Relaxed crystal structures

CIF3 (Cmce), relaxed in r2SCAN+rVV10:
{"group": "Cmce", "cell": {"a": 6.973, "b": 5.738, "c": 19.57}, "sites": [["C", "8f", 0, 0.1317, 0.0948], ["I", "8f", 0, 0.1478, 0.6849], ["F", "8f", 0, 0.0922, 0.8876], ["F", "16g", 0.1546, 0.1737, 0.0571]]}

C3NI (P21/m), relaxed in r2SCAN+rVV10:
{"group": "P2_1/m", "cell": {"a": 8.517, "b": 6.422, "c": 4.258, "beta": 118.19}, "sites": [["I", "2e", 0.1677, 0.25, 0.2291], ["C", "2e", 0.402, 0.25, 0.2406], ["C", "2e", 0.5437, 0.25, 0.2345], ["C", "2e", 0.6988, 0.25, 0.2207], ["N", "2e", 0.8319, 0.25, 0.2067]]}

NIO3 (Pnma), relaxed in r2SCAN+rVV10:
{"group": "Pnma", "cell": {"a": 6.954, "b": 12.037, "c": 4.113}, "sites": [["N", "4c", 0.0482, 0.25, 0.0387], ["I", "4a", 0, 0, 0], ["O", "4c", 0.4316, 0.25, 0.6764], ["O", "8d", 0.1188, 0.1614, 0.1687]]}

NIO3 (P212121), relaxed in r2SCAN+rVV10:
{"group": "P2_12_12_1", "cell": {"a": 4.007, "b": 7.514, "c": 12.198}, "sites": [["I", "4a", -0.007, 0.2616, 0.2642], ["N", "4a", 0.1772, 0.0112, 0.4513], ["O", "4a", 0.2138, 1.037, 0.3308], ["O", "4a", -0.0112, 0.1085, 0.4972], ["O", "4a", 0.3502, 0.8929, 0.4828]]}

NIO3 (P-1), relaxed in r2SCAN+rVV10:
{"group": "P-1", "cell": {"a": 6.686, "b": 9.009, "c": 4.256, "alpha": 69.82, "beta": 70.11, "gamma": 115.48}, "sites": [["I", "2i", 0.893, 0.2407, -0.0181], ["N", "2i", 0.451, 0.2631, 0.0862], ["O", "2i", 0.5867, 0.1973, -0.0731], ["O", "2i", 0.5348, 0.3594, 0.2092], ["O", "2i", 0.2537, 0.2069, 0.0768]]}

NIO3 (P-1), relaxed in r2SCAN+D4:
{"group": "P-1", "cell": {"a": 6.711, "b": 9.178, "c": 4.336, "alpha": 69.53, "beta": 70.47, "gamma": 115.38}, "sites": [["I", "2i", 0.8919, 0.2403, -0.0144], ["N", "2i", 0.4532, 0.2635, 0.0808], ["O", "2i", 0.5874, 0.1974, -0.0702], ["O", "2i", 0.5354, 0.3576, 0.2025], ["O", "2i", 0.2593, 0.2101, 0.0654]]}

(Se2S6)(I2) (C2/c), relaxed in r2SCAN+rVV10:
{"group": "C2/c", "cell": {"a": 17.1, "b": 4.39, "c": 17.207, "beta": 103.71}, "sites": [["Se", "8f", 0.084, 0.1157, 0.1659], ["S", "8f", 0.0235, 0.3805, 0.3967], ["S", "8f", 0.1207, 0.1737, 0.369], ["S", "8f", 0.1479, 0.3808, 0.2721], ["I", "8f", 0.198, 0.2359, 0.0513]]}

(Se2S6)(I2) (C2/c), relaxed in r2SCAN+D3:
{"group": "C2/c", "cell": {"a": 17.154, "b": 4.428, "c": 17.259, "beta": 103.68}, "sites": [["Se", "8f", 0.0842, 0.118, 0.1656], ["S", "8f", 0.0232, 0.3791, 0.396], ["S", "8f", 0.1199, 0.1737, 0.3683], ["S", "8f", 0.1471, 0.3795, 0.2719], ["I", "8f", 0.1983, 0.2366, 0.0511]]}

(Se2S6)(I2) (P-1), relaxed in r2SCAN+rVV10:
{"group": "P-1", "cell": {"a": 5.838, "b": 17.757, "c": 6.098, "alpha": 83.22, "beta": 85.95, "gamma": 90.6}, "sites": [["Se", "2i", 0.0805, 0.286, 0.1476], ["Se", "2i", 0.7176, 0.0822, 0.865], ["S", "2i", 0.7275, 0.3216, 0.0679], ["S", "2i", 0.6656, 0.2772, 0.784], ["S", "2i", 0.4794, 0.1779, 0.8621], ["S", "2i", 0.7684, 0.0451, 0.2177], ["S", "2i", 0.0819, 0.089, 0.281], ["S", "2i", 0.0382, 0.1877, 0.4162], ["I", "2i", 0.1755, 0.385, 0.5008], ["I", "2i", 0.3046, 0.4658, 0.8358]]}
